Relaxed point defects in Hg2MoSeO6 (Pbcm)

Each is one defect in a periodic cell, named by the atoms that it adds and removes. Nearby atoms may have rearranged, and its site needn't be the most stable one. Unless it was free, the lattice is the bulk crystal's, which may come from another functional.

One interstitial P atom (Hg16Mo8O48PSe8, charge -2, atomic moments summing to 0.7 μB), loosely relaxed in r2SCAN:
81
Lattice="-6.5494 0 7.1835 6.5494 0 7.1835 0 13.422 0" pbc="T T T"
O -0.145 4.464 0.487
Hg 0.178 0.295 1.848
Hg -0.13 6.917 1.888
O 0.379 11.303 3.171
O -0.547 4.716 3.388
Mo 1.532 10.065 3.535
Mo -1.598 3.402 3.678
O 0.523 8.732 3.882
O -3.253 1.837 4.014
O -0.462 2.131 3.978
O 3.156 2.244 4.067
O 3.203 8.813 4.186
Hg 2.829 6.003 4.886
O -1.811 7.408 4.863
Se -2.396 8.961 4.965
Hg -0.299 13.162 5.232
O 1.797 0.44 5.348
Se -4.353 1.864 5.298
O -4.641 10.827 5.288
O 1.882 10.817 5.333
Hg -2.749 12.383 5.287
Hg 3.698 12.438 5.371
Se 2.227 2.112 5.491
O -2.13 3.747 5.472
O 4.74 7.284 5.613
Se 4.202 8.892 5.583
Hg 0.516 6.586 5.928
Hg -3.466 6.215 6.429
O -3.38 8.847 6.412
O -3.24 1.616 6.649
O 0.178 9.056 6.589
O 3.443 1.956 6.671
O -0.488 1.89 6.837
O -6.119 8.859 6.759
O 6.207 1.907 6.873
O 3.017 8.815 6.862
Mo -4.99 10.09 7.129
Mo 1.304 10.232 7.122
Mo -1.831 2.873 7.213
Mo 5.233 3.298 7.243
O 0.286 11.601 7.423
O 3.629 4.681 7.547
O -6.028 11.433 7.48
O -0.883 4.459 7.619
P -1.168 6.023 7.591
O -3.24 11.438 7.579
O 3.047 11.527 7.61
O -3.65 4.048 7.772
O 2.001 6.281 8.747
Se 2.412 4.622 8.755
Hg 3.922 7.508 8.821
O 4.664 13.078 8.849
Hg 2.735 1.052 8.869
Hg -2.069 8.525 8.919
O -4.624 9.511 8.905
O 1.519 9.654 8.908
Se 4.158 11.424 8.893
Se -2.199 11.453 8.936
Hg 0.285 0.328 9.007
O 4.685 2.678 8.985
O -1.88 13.169 8.973
O -2.002 2.418 9.05
O -4.59 6.174 9.05
Hg -3.891 0.81 9.232
Se -4.265 4.508 9.297
Hg -0.233 6.642 9.948
O -0.071 4.044 10.25
O 3.265 4.542 10.235
O -2.784 4.744 10.197
O -3.335 11.453 10.228
O 3.105 11.544 10.218
O 0.321 11.64 10.381
Mo 1.313 10.25 10.727
Mo -1.395 3.127 10.834
O 2.95 8.854 10.904
O -0.609 1.645 11.225
O 0.147 9.113 11.242
O 1.734 0.227 12.443
O -1.58 3.858 12.559
Hg 0.614 6.517 12.559
Hg -0.373 12.977 12.699

One interstitial P atom (Hg16Mo8O48PSe8, atomic moments summing to 0.9 μB), loosely relaxed in r2SCAN:
81
Lattice="-6.5494 0 7.1835 6.5494 0 7.1835 0 13.422 0" pbc="T T T"
O -0.314 4.555 0.433
Hg -0.348 6.876 1.613
Hg 0.337 0.338 1.806
O -1.771 13.014 1.958
O -0.368 4.649 3.244
O 0.886 11.65 3.275
Mo 2.042 10.412 3.443
Mo -1.395 3.328 3.656
O -0.253 2.093 4.02
O 3.107 8.62 3.998
O -1.085 9.55 4.005
O -3.036 1.893 4.095
O 3.329 2.048 4.107
Hg 0.547 6.708 4.572
P 0.246 9.131 4.566
Hg -2.665 12.299 5.3
O -4.592 0.272 5.355
Se -4.166 1.955 5.379
O -1.847 3.905 5.426
O 4.745 3.909 5.45
O 4.561 6.951 5.386
Se 4.155 8.608 5.383
O -4.839 10.569 5.379
O 2.349 10.819 5.356
Hg -0.251 13.183 5.382
O 1.896 0.38 5.466
Se 2.285 2.078 5.459
Hg -3.947 5.733 5.455
O -2.096 7.145 5.479
Se -2.746 8.707 5.481
Hg 3.934 12.746 5.473
Hg 2.437 5.328 5.768
O 0.364 9.356 6.135
O -3.148 1.938 6.736
O 3.019 8.575 6.691
O -0.349 2.029 6.849
O 3.383 2.022 6.78
O -3.939 8.446 6.769
O 6.202 1.989 6.867
Mo 1.821 10.335 7.119
Mo -1.43 3.325 7.223
Mo 5.137 3.286 7.238
Mo -5.307 10.036 7.168
O -3.253 11.284 7.533
O 0.781 11.632 7.48
O -0.345 4.579 7.633
O -3.168 4.676 7.605
O -6.09 11.514 7.619
O 3.524 11.234 7.701
O 3.49 4.708 7.823
Se -1.949 11.378 8.608
Hg -2.778 7.576 8.745
O -1.733 13.089 8.672
Hg -3.72 0.955 8.946
O -4.726 6.264 8.942
Hg -0.292 6.895 8.905
O 1.713 9.439 8.884
Hg 0.335 0.432 8.968
O -1.918 2.688 8.992
Se -4.209 4.605 8.978
O -4.777 9.497 8.992
Hg 2.846 0.909 9.109
O 4.713 2.674 9.051
Se 2.33 4.607 9.093
O 1.831 6.266 9.096
Hg 3.757 7.662 9.094
Se 4.431 11.316 9.191
O -2.744 11.213 10.156
O -3.106 4.72 10.263
O 3.168 11.345 10.326
O -0.369 4.603 10.417
O 0.392 11.42 10.359
O 3.359 4.642 10.452
Mo 1.284 9.979 10.691
Mo -1.481 3.356 10.818
O 0.056 8.836 11.021
O -0.425 2.028 11.118
O 2.809 8.577 11.234
Hg 0.109 6.353 12.542
Hg -0.113 13.083 12.541
O -0.071 8.969 14.118

One interstitial P atom (Hg16Mo8O48PSe8, charge +2, atomic moments summing to 0.9 μB), loosely relaxed in r2SCAN:
81
Lattice="-6.5494 0 7.1835 6.5494 0 7.1835 0 13.422 0" pbc="T T T"
O -0.255 4.51 0.42
Hg 0.278 0.543 1.667
Hg -0.211 6.971 1.722
O 1.654 9.602 1.82
O -0.529 4.635 3.222
O 0.605 11.851 3.157
Mo 1.638 10.568 3.46
Mo -1.544 3.264 3.566
O -0.384 2.049 3.931
O -3.167 1.905 4.043
O 3.397 2.042 4.063
O -3.522 8.6 4.052
O 0.198 9.32 4.129
O 2.424 8.329 4.441
P 0.904 8.269 5.023
Hg 0.086 5.926 5.139
Se 2.236 2.135 5.32
O 2.057 10.847 5.329
Hg 3.885 12.834 5.328
O -4.647 0.291 5.405
O 1.868 0.425 5.389
Se -4.203 1.963 5.406
O -1.985 3.905 5.363
O 4.809 3.98 5.373
Hg -3.99 5.607 5.366
Se 4.15 8.623 5.365
O -4.675 10.646 5.355
Hg -2.695 12.392 5.378
Hg -0.293 13.293 5.444
Hg 2.613 5.262 5.493
O -2.106 6.943 5.508
O 4.518 6.997 5.51
Se -2.548 8.595 5.463
O 0.907 8.716 6.505
O -3.075 1.875 6.687
O 3.234 2.211 6.711
O 6.05 1.96 6.83
O -0.286 2.15 6.776
O -3.696 8.568 6.758
O 3.579 9.037 6.871
Mo -5.241 10.103 7.142
Mo -1.478 3.331 7.158
Mo 5.104 3.36 7.163
Mo 1.793 10.405 7.197
O -0.515 4.723 7.473
O 0.434 11.367 7.467
O -6.155 11.523 7.466
O -3.303 4.589 7.595
O -3.337 11.338 7.609
O 3.215 11.65 7.714
O 3.598 4.848 7.789
Hg -2.698 7.411 8.682
Se -2.139 11.324 8.794
Hg -3.751 0.991 8.937
Hg 2.721 1.041 8.924
O -1.855 2.679 8.941
Se 2.327 4.696 8.93
Hg -0.178 7.023 8.946
O 1.917 9.528 8.916
O -1.837 13.007 8.922
Hg 0.253 0.347 8.973
O 4.585 2.684 8.976
Se -4.252 4.605 9.016
O -4.673 6.304 8.979
O 1.903 6.387 8.988
Hg 3.871 7.62 9.097
Se 4.348 11.515 9.071
O 4.726 13.179 9.105
O -3.053 4.72 10.22
O -0.303 4.599 10.314
O -3.099 11.188 10.285
O 3.222 4.612 10.378
O 0.415 11.39 10.353
O 3.258 11.405 10.359
Mo -1.401 3.353 10.733
Mo 1.422 10.05 10.738
O 0.277 8.816 11.05
O -0.346 2.047 11.104
Hg -0.161 13.092 12.486
Hg 0.108 6.349 12.572
O 0.104 8.953 13.929

One interstitial P atom (Hg16Mo8O48PSe8, charge +4, atomic moments summing to 0.7 μB), loosely relaxed in r2SCAN:
81
Lattice="-6.5494 0 7.1835 6.5494 0 7.1835 0 13.422 0" pbc="T T T"
P -1.235 1.789 1.736
Hg -0.191 7.012 1.792
Hg 0.908 12.992 2.162
O -0.577 2.172 3.083
O -0.485 4.769 3.151
O 0.228 11.203 3.242
Mo -1.756 3.765 3.641
Mo 1.374 9.925 3.673
O 3.609 1.982 3.976
O 0.278 8.665 4.025
O 3.064 8.666 4.048
O -3.153 2.204 4.131
O -3.413 8.598 4.148
Hg 2.598 5.945 4.852
Se 2.381 2.062 5.168
O 4.639 7.082 5.249
Hg 3.979 12.521 5.155
O 2.007 0.375 5.289
O -1.704 4.085 5.392
Se 4.191 8.751 5.364
O 1.791 10.573 5.407
O -4.602 10.666 5.436
Hg -0.115 13.067 5.437
O -4.513 0.369 5.488
Se -4.165 2.053 5.486
Hg 0.211 6.507 5.532
Se -2.346 8.73 5.472
Hg -2.609 12.383 5.468
O -1.902 7.058 5.59
Hg -3.957 5.964 5.866
O -0.175 2.13 6.597
O 3.317 2.255 6.591
O -2.96 2.06 6.742
O 3.154 8.639 6.706
O -3.455 8.675 6.796
O 0.364 8.67 6.902
Mo 4.791 3.805 7.079
Mo -1.224 3.332 7.189
Mo -5.115 10.029 7.202
Mo 1.449 9.965 7.229
O 6.024 4.868 7.539
O 6.001 2.254 7.606
O -0.142 4.603 7.584
O -2.947 4.732 7.648
O 3.345 4.933 7.607
O 0.373 11.242 7.602
O -6.15 11.366 7.594
O 3.239 11.32 7.663
O -3.39 11.41 7.714
Hg 2.577 0.469 8.544
Hg -3.763 1.178 8.734
Hg 0.134 0.063 8.927
O 4.824 0.391 8.852
O -1.594 2.639 8.926
O 4.181 2.909 8.936
Se -4.063 4.634 8.957
Se 2.182 4.819 8.961
O -4.607 6.264 8.976
O 1.821 6.432 8.991
Hg -2.771 7.809 8.99
Hg 3.93 7.909 9.027
O -4.731 9.391 9.017
O 1.933 9.374 9.023
Se 4.305 10.981 8.955
Hg -0.321 7.119 9.056
Se -2.375 11.329 9.083
O -1.918 12.995 9.16
O -2.966 4.684 10.28
O 3.371 4.909 10.308
O -0.158 4.531 10.357
O 3.366 11.237 10.355
O -3.504 11.4 10.392
O 0.525 11.385 10.425
Mo -1.233 3.239 10.702
Mo 1.51 10.043 10.822
O -0.162 2.028 11.234
O 0.345 8.827 11.169
Hg 0.203 6.565 12.44
O -1.681 4.021 12.507
Hg -0.069 13.056 12.663
O 0.296 8.818 13.98

One interstitial P atom (Hg16Mo8O48PSe8, charge +5), loosely relaxed in HSE06:
81
Lattice="-6.5494 0 7.1835 6.5494 0 7.1835 0 13.422 0" pbc="T T T"
O -0.319 4.692 0.383
Hg 0.543 13.063 1.289
Hg -0.27 7.17 1.733
O -1.602 2.73 1.925
Hg 1.638 1.336 2.753
O 0.47 11.212 3.048
O -0.426 4.721 3.41
Mo 1.57 10.029 3.543
Mo -1.395 3.386 3.702
O 0.545 8.724 3.826
O -3.513 8.553 3.977
O 3.394 8.98 4.041
O -2.945 1.873 4.272
O -0.264 2.267 4.302
O 2.901 2.369 4.278
Hg -3.917 5.966 5.04
Hg -2.541 12.052 5.066
Hg 0.281 6.591 5.239
O -1.873 7.039 5.19
Se -2.306 8.701 5.17
O -4.491 10.605 5.308
O 1.825 10.71 5.322
Hg -0.189 13.058 5.3
O 4.672 7.182 5.45
Se -4.1 1.745 5.453
Se 4.27 8.858 5.494
Hg 2.727 6.007 5.615
Hg 3.774 12.451 5.623
O 1.845 0.477 5.693
O -1.904 3.912 5.713
Se 2.223 2.119 5.877
O -3.183 8.748 6.633
O 3.041 8.706 6.667
O 0.238 8.884 6.681
O -3.085 0.951 6.832
O 3.643 1.994 6.755
O -5.939 8.643 6.785
Mo -4.895 9.92 7.077
Mo 1.36 10.068 7.112
Mo 5.253 3.357 7.273
O -0.08 4.957 7.312
O -0.914 2.14 7.443
Mo -1.458 4.047 7.435
O -6.043 11.171 7.415
O 0.354 11.386 7.545
O -3.245 11.516 7.543
O 3.087 11.347 7.582
O 3.473 4.625 7.727
O -2.911 5.115 7.852
P -2.148 1.363 7.987
O -1.674 0.098 8.694
Se 4.227 11.182 8.843
O -2.835 2.414 8.865
Hg 3.772 7.676 8.882
O 1.729 9.407 8.918
O -4.366 9.49 8.901
Se -2.326 11.574 8.902
O 4.81 12.765 8.86
Hg 0.833 13.371 8.948
Se 2.37 4.574 9.018
Se -4.283 4.942 9.034
Hg -2.542 7.927 9.009
Hg 3.186 0.937 9.118
O 1.95 6.229 9.107
O -4.67 6.56 9.067
Hg -0.106 7.083 9.094
O -1.014 4.069 9.531
O 3.199 11.255 10.205
O -3.359 11.755 10.158
O 3.37 4.493 10.416
O -3.38 4.767 10.419
O 0.436 11.408 10.399
Mo 1.432 10.045 10.708
Mo -1.881 3.25 10.853
O -0.971 1.855 10.958
O 0.292 8.901 11.195
O 1.788 0.293 12.219
Hg -0.33 13.067 12.387
O -1.628 3.981 12.47
Hg 0.153 6.442 12.529
O -0.188 2.181 14.003

One interstitial P atom (Hg16Mo8O48PSe8, charge +4, atomic moments summing to 0.7 μB), loosely relaxed in HSE06:
81
Lattice="-6.5494 0 7.1835 6.5494 0 7.1835 0 13.422 0" pbc="T T T"
P -1.25 1.788 1.743
Hg -0.196 7.025 1.785
Hg 0.925 12.991 2.167
O -0.594 2.182 3.085
O -0.53 4.753 3.16
O 0.282 11.197 3.237
Mo -1.777 3.75 3.639
Mo 1.417 9.94 3.674
O 3.565 2.001 3.995
O 0.336 8.691 4.008
O -3.16 2.19 4.132
O -3.382 8.61 4.142
O 3.099 8.681 4.058
Hg 2.609 5.965 4.852
Se 2.363 2.058 5.195
Hg 3.978 12.53 5.162
O 1.998 0.383 5.3
O 4.837 3.992 5.346
O 4.646 7.09 5.26
O -1.726 4.054 5.373
Se 4.205 8.746 5.371
O 1.817 10.564 5.404
O -4.556 10.662 5.434
Hg -2.616 12.371 5.446
Hg -0.132 13.087 5.444
O -4.524 0.377 5.466
Se -4.177 2.045 5.467
Hg 0.214 6.512 5.521
Se -2.329 8.723 5.46
O -1.888 7.065 5.571
Hg -3.941 5.994 5.862
O -0.223 2.153 6.616
O 3.307 2.232 6.601
O -3.002 2.067 6.732
O 3.178 8.651 6.706
O -3.414 8.683 6.781
O -6.191 8.848 6.808
O 0.406 8.687 6.895
Mo 4.763 3.782 7.082
Mo -1.271 3.331 7.197
Mo -5.065 10.043 7.204
Mo 1.476 9.963 7.23
O 5.983 4.828 7.536
O 5.971 2.243 7.607
O -0.208 4.59 7.575
O -2.987 4.728 7.643
O 3.324 4.901 7.615
O 0.408 11.219 7.597
O -6.098 11.357 7.584
O 3.257 11.312 7.663
O -3.36 11.41 7.717
Hg 2.581 0.467 8.594
Hg -3.773 1.167 8.708
Hg 0.136 0.058 8.943
O 4.807 0.387 8.873
O -1.65 2.649 8.925
O 4.166 2.901 8.941
Se -4.086 4.655 8.949
Se 4.309 10.977 8.948
Se 2.19 4.808 8.963
O -4.616 6.273 8.966
O 1.814 6.407 8.995
Hg -0.315 7.11 9.047
Hg -2.763 7.829 8.991
Hg 3.927 7.896 9.024
O -4.672 9.412 9.017
O 1.961 9.383 9.021
Se -2.365 11.342 9.083
O -1.906 12.989 9.14
O -3.011 4.686 10.273
O 3.348 4.877 10.303
O 3.38 11.238 10.337
O -0.24 4.523 10.366
O -3.469 11.41 10.394
O 0.563 11.364 10.434
Mo -1.29 3.237 10.694
Mo 1.542 10.043 10.823
O -0.22 2.053 11.219
O 0.392 8.848 11.178
Hg 0.199 6.569 12.458
Hg -0.082 13.066 12.673

One interstitial P atom (Hg16Mo8O48PSe8, charge +3), loosely relaxed in HSE06:
81
Lattice="-6.5494 0 7.1835 6.5494 0 7.1835 0 13.422 0" pbc="T T T"
O -0.344 4.508 0.409
Hg 0.26 0.574 1.677
Hg -0.206 6.938 1.747
O 1.681 9.637 1.867
O 0.69 11.822 3.105
O -0.542 4.619 3.23
Mo 1.656 10.52 3.414
Mo -1.573 3.292 3.572
O -0.446 2.075 3.93
O -3.217 1.951 4.043
O 3.375 2.002 4.083
O -3.462 8.641 4.064
O 0.28 9.44 4.231
O 2.445 8.347 4.446
P 0.924 8.247 5.031
Se 2.23 2.098 5.331
Hg 0.089 5.842 5.252
Se 4.143 8.611 5.327
O -4.658 10.676 5.329
Hg 3.867 12.806 5.332
O -4.661 0.319 5.386
O 1.849 0.411 5.396
Se -4.235 1.987 5.397
O -1.994 3.919 5.373
O 4.712 3.968 5.379
Hg -3.966 5.615 5.368
O 4.527 6.999 5.445
O 2.147 10.836 5.365
Hg -2.706 12.495 5.354
Hg -0.281 13.281 5.436
Hg 2.631 5.287 5.475
O -2.081 6.954 5.494
Se -2.486 8.602 5.458
O 0.967 8.714 6.517
O -3.129 1.906 6.677
O 3.204 2.181 6.718
O -3.625 8.608 6.746
O 6.006 1.995 6.838
O -0.363 2.138 6.779
O 3.612 8.999 6.84
Mo -5.163 10.139 7.061
Mo -1.523 3.314 7.166
Mo 5.043 3.354 7.169
Mo 1.842 10.371 7.177
O 0.465 11.269 7.438
O -0.549 4.662 7.518
O -6.083 11.497 7.48
O -3.315 4.594 7.61
O -3.3 11.29 7.647
O 3.197 11.629 7.713
O 3.507 4.834 7.763
Hg -2.692 7.336 8.652
Se -2.131 11.325 8.837
Hg -3.767 1.038 8.942
Hg 2.702 1.09 8.938
Hg -0.178 7.01 8.948
O 1.975 9.551 8.861
Hg 0.243 0.352 8.978
O -1.914 2.672 8.954
O 4.536 2.713 8.983
Se -4.286 4.601 8.998
Se 2.307 4.72 8.958
O -4.677 6.294 8.959
O 1.897 6.402 9.007
Se 4.361 11.528 9.037
O -1.852 12.987 8.95
Hg 3.879 7.571 9.125
O 4.716 13.172 9.073
O -3.142 4.679 10.238
O -0.394 4.582 10.334
O -3.104 11.163 10.322
O 0.485 11.376 10.321
O 3.299 11.386 10.327
O 3.237 4.661 10.368
Mo -1.46 3.335 10.739
Mo 1.494 10.074 10.702
O 0.37 8.853 10.992
O -0.391 2.076 11.119
Hg -0.173 13.144 12.504
Hg 0.115 6.306 12.566
O 0.204 8.982 13.943

One interstitial P atom (Hg16Mo8O48PSe8, charge +2, atomic moments summing to 0.9 μB), loosely relaxed in HSE06:
81
Lattice="-6.5494 0 7.1835 6.5494 0 7.1835 0 13.422 0" pbc="T T T"
O -0.304 4.487 0.423
Hg 0.268 0.549 1.683
Hg -0.218 6.993 1.729
O 0.651 11.848 3.142
O -0.619 4.661 3.238
Mo 1.67 10.582 3.458
Mo -1.609 3.293 3.566
O -0.445 2.116 3.933
O -3.218 1.931 4.033
O 3.358 2.049 4.068
O -3.467 8.622 4.097
O 0.279 9.359 4.126
O 2.449 8.275 4.454
P 0.9 8.229 5.009
Hg 0.115 5.86 5.147
O 2.149 10.83 5.246
Se 2.224 2.114 5.328
Se 4.095 8.592 5.314
Hg -2.688 12.429 5.331
O -4.658 0.292 5.371
O 1.86 0.423 5.401
Se -4.223 1.952 5.4
O -2.056 3.909 5.367
O 4.772 3.964 5.375
Hg -3.977 5.625 5.377
O -4.63 10.657 5.366
Hg 3.861 12.787 5.391
Hg 2.643 5.257 5.494
O -2.091 6.944 5.532
O 4.532 6.993 5.455
Se -2.488 8.591 5.488
Hg -0.286 13.285 5.458
O 0.906 8.68 6.483
O -3.1 1.853 6.664
O 3.208 2.21 6.708
O -0.347 2.199 6.768
O -3.612 8.605 6.785
O 3.564 8.982 6.831
O 6.001 1.976 6.855
Mo -5.145 10.149 7.113
Mo -1.545 3.337 7.157
Mo 5.067 3.359 7.165
Mo 1.815 10.333 7.207
O 0.456 11.262 7.428
O -0.619 4.72 7.492
O -6.079 11.516 7.486
O -3.396 4.525 7.601
O -3.277 11.328 7.608
O 3.252 11.6 7.711
O 3.561 4.85 7.775
Hg -2.692 7.375 8.708
Se -2.118 11.353 8.81
Hg -3.759 1.015 8.928
Hg 2.731 1.049 8.924
O -1.907 2.678 8.944
Se 2.305 4.727 8.916
Hg -0.152 7.076 8.931
O -1.817 13.019 8.898
Hg 0.272 0.339 8.958
O 4.536 2.711 8.982
Se -4.288 4.621 9.036
O -4.676 6.315 8.96
O 1.908 6.409 8.967
O 1.965 9.476 8.971
Hg 3.87 7.643 9.12
O -4.806 9.662 9.062
Se 4.35 11.519 9.061
O 4.728 13.174 9.075
O -3.075 4.732 10.205
O -0.344 4.549 10.321
O -3.096 11.253 10.266
O 3.171 4.627 10.359
O 0.477 11.362 10.355
O 3.278 11.427 10.354
Mo -1.439 3.33 10.727
Mo 1.475 10.038 10.724
O -0.401 2.044 11.104
O 0.331 8.849 11.108
Hg -0.173 13.093 12.493
Hg 0.118 6.357 12.552
O 0.223 8.983 14.006

One interstitial P atom (Hg16Mo8O48PSe8, charge +1), loosely relaxed in HSE06:
81
Lattice="-6.5494 0 7.1835 6.5494 0 7.1835 0 13.422 0" pbc="T T T"
Hg -0.312 7.009 1.661
Hg 0.288 0.477 1.767
O -0.536 4.675 3.246
O 0.349 11.623 3.268
Mo 1.748 10.72 3.404
Mo -1.545 3.369 3.628
O -0.412 2.15 3.977
O 0.176 7.814 3.977
O -3.201 1.992 4.078
O 3.321 2.021 4.122
O -3.361 8.529 4.117
O 2.688 8.176 4.322
P 1.177 8.754 4.551
Se 4.239 8.585 5.252
O -4.561 10.65 5.291
O 2.224 10.961 5.267
Hg -2.746 12.318 5.338
Hg 3.856 12.857 5.305
O -4.67 0.328 5.357
O 1.781 0.449 5.405
Se -4.23 1.98 5.421
Se 2.201 2.113 5.401
O -1.966 3.947 5.441
O 4.551 3.987 5.437
Hg -3.899 5.658 5.419
Hg -0.387 13.311 5.441
Hg 2.578 5.426 5.481
O 4.616 6.971 5.461
Se -2.367 8.608 5.472
Hg 0.064 5.998 5.603
O -1.996 6.947 5.711
O 0.969 8.908 6.082
O -3.127 1.873 6.706
O 3.603 9.022 6.713
O 3.197 2.105 6.774
O -3.471 8.73 6.784
O 5.968 2.015 6.855
O -0.386 2.142 6.868
Mo -5.162 10.137 7.104
Mo 1.908 10.428 7.058
Mo -1.565 3.307 7.25
Mo 4.986 3.347 7.226
O 0.56 11.341 7.399
O -6.141 11.511 7.358
O -3.37 4.525 7.647
O 6.141 4.528 7.583
O -3.386 11.543 7.613
O -0.605 4.632 7.69
O 3.35 11.639 7.688
O 3.388 4.787 7.779
Hg -2.778 7.471 8.717
Se -2.097 11.401 8.676
Hg -3.747 0.955 8.931
O -4.741 6.323 8.854
Hg 3.774 7.681 8.945
O 2.041 9.488 8.874
O -4.82 9.686 8.907
O -1.771 13.071 8.888
Hg 0.309 0.33 9.002
O -1.974 2.683 9.037
O 4.548 2.747 9.033
Se -4.381 4.643 9.006
Se 2.254 4.709 9.039
O 1.803 6.368 9.05
Se 4.418 11.495 9.038
Hg 2.772 1.005 9.051
Hg -0.276 7.047 9.098
O 4.763 13.165 9.132
O -2.896 11.149 10.181
O -3.283 4.722 10.293
O 0.485 11.266 10.288
O 3.337 11.357 10.323
O -0.548 4.682 10.429
O 3.256 4.702 10.406
Mo 1.552 10.004 10.657
Mo -1.553 3.375 10.815
O 0.473 8.739 11.025
O -0.417 2.183 11.195
Hg -0.172 13.118 12.479
Hg 0.199 6.373 12.66
O 0.249 8.95 13.85

One interstitial P atom (Hg16Mo8O48PSe8, atomic moments summing to 0.9 μB), loosely relaxed in HSE06:
81
Lattice="-6.5494 0 7.1835 6.5494 0 7.1835 0 13.422 0" pbc="T T T"
Hg 0.289 0.439 1.761
Hg -0.319 6.97 1.751
O -0.507 4.688 3.136
O 0.159 11.475 3.331
Mo 1.61 10.65 3.416
Mo -1.53 3.421 3.596
O -3.2 1.998 4.047
O -0.412 2.185 3.957
O 0.316 7.6 4.048
O 3.404 1.996 4.116
O -3.355 8.64 4.113
O 2.785 8.172 4.36
P 1.234 8.62 4.606
O -4.704 0.379 5.331
O -1.966 4.03 5.344
Hg 2.669 5.434 5.287
Se 4.306 8.611 5.322
O -4.643 10.685 5.313
O 2.256 10.958 5.269
Hg -2.742 12.443 5.344
Hg 3.885 12.562 5.326
O 1.801 0.454 5.385
Se -4.224 2.021 5.391
Se 2.268 2.096 5.382
O 4.63 3.951 5.401
Hg -3.813 5.693 5.398
Hg -0.358 13.396 5.433
O 4.709 7.005 5.535
Se -2.363 8.665 5.483
O -1.986 7.033 5.686
Hg 0.17 5.766 5.878
O 1.029 8.771 6.133
O -3.122 1.853 6.678
O 3.257 2.087 6.761
O -3.491 8.788 6.785
O 3.641 9.054 6.77
O 6.033 2.02 6.87
O -0.352 2.205 6.862
Mo -5.174 10.158 7.112
Mo 1.824 10.349 7.119
Mo -1.627 3.274 7.191
Mo 5.026 3.356 7.197
O 0.41 11.178 7.384
O -6.152 11.51 7.451
O -3.516 4.386 7.609
O 6.171 4.548 7.559
O -0.798 4.822 7.645
O -3.404 11.54 7.557
O 3.437 4.794 7.731
O 3.179 11.667 7.724
Hg -2.795 7.555 8.732
Se -2.198 11.435 8.718
O -4.733 6.314 8.83
O -1.785 13.08 8.827
O 2.038 9.464 8.907
O -4.805 9.639 8.933
Hg 0.306 0.322 8.962
Hg -3.767 1.083 9.024
Hg 2.755 1.09 9.001
O 4.548 2.753 8.996
Se -4.382 4.636 9.031
Se 2.28 4.688 8.96
O 1.786 6.336 8.972
Hg 3.763 7.665 8.968
Se 4.321 11.509 9.027
O -1.959 2.644 9.078
Hg -0.339 6.902 9.095
O 4.735 13.157 9.069
O -3.161 4.765 10.215
O -3.131 11.384 10.18
O 3.251 4.706 10.349
O 0.459 11.264 10.262
O 3.284 11.423 10.349
O -0.442 4.662 10.419
Mo 1.523 10.02 10.696
Mo -1.457 3.345 10.769
O 0.454 8.76 11.064
O -0.315 2.156 11.175
Hg -0.237 13.263 12.502
Hg 0.281 6.368 12.669
O 0.23 8.976 13.876

One interstitial P atom (Hg16Mo8O48PSe8, charge -1), loosely relaxed in HSE06:
81
Lattice="-6.5494 0 7.1835 6.5494 0 7.1835 0 13.422 0" pbc="T T T"
O -0.357 4.526 0.428
Hg -0.355 6.931 1.677
Hg 0.352 0.31 1.794
O -1.753 13.029 1.956
O -0.427 4.622 3.231
O 0.912 11.654 3.288
Mo 2.058 10.447 3.51
Mo -1.441 3.328 3.646
O -0.308 2.113 4.002
O 3.13 8.637 4.024
O -1.084 9.562 4.009
O -3.076 1.892 4.099
O 3.314 2.039 4.097
Hg 0.573 6.767 4.581
P 0.26 9.171 4.562
Hg -2.666 12.218 5.309
O -4.593 0.267 5.374
O 1.893 0.377 5.444
Se -4.179 1.932 5.385
Se 2.28 2.055 5.439
O -1.886 3.892 5.418
O 4.718 3.888 5.441
O 4.585 6.977 5.393
Se 4.172 8.617 5.395
O -4.771 10.535 5.389
O 2.344 10.809 5.381
Hg -0.273 13.18 5.382
Hg -3.933 5.747 5.453
O -2.09 7.125 5.474
Se -2.737 8.681 5.488
Hg 3.931 12.735 5.457
Hg 2.403 5.305 5.735
O 0.38 9.356 6.136
O -3.162 1.935 6.729
O 3.05 8.589 6.694
O 3.352 2.021 6.76
O -0.383 2.062 6.845
O -3.905 8.416 6.759
O 6.149 2 6.873
Mo 1.854 10.351 7.118
Mo -1.462 3.33 7.213
Mo 5.101 3.287 7.231
Mo -5.264 10.018 7.213
O -3.222 11.313 7.507
O 0.832 11.634 7.476
O -0.395 4.574 7.615
O -3.199 4.666 7.605
O -6.065 11.495 7.579
O 3.573 11.227 7.742
O 3.458 4.704 7.81
Se -1.93 11.382 8.588
O -1.707 13.089 8.67
Hg -2.812 7.628 8.806
Hg -3.693 0.924 8.921
O -4.732 6.26 8.94
Hg -0.311 6.934 8.89
O 1.747 9.44 8.942
Hg 0.354 0.398 8.956
O -1.939 2.704 8.982
O 4.666 2.686 9.043
Se -4.218 4.62 8.975
O -4.726 9.519 8.954
Hg 2.863 0.906 9.11
Se 2.311 4.622 9.072
O 1.814 6.264 9.068
Hg 3.727 7.697 9.086
Se 4.454 11.337 9.215
O -2.704 11.201 10.101
O -3.122 4.715 10.249
O 3.2 11.381 10.344
O -0.402 4.572 10.416
O 3.316 4.636 10.432
O 0.43 11.401 10.386
Mo 1.312 9.97 10.713
Mo -1.504 3.346 10.809
O -0.46 2.038 11.11
O 0.087 8.851 11.063
O 2.836 8.561 11.245
Hg 0.117 6.378 12.547
Hg -0.095 13.025 12.548
O -0.011 8.958 14.116
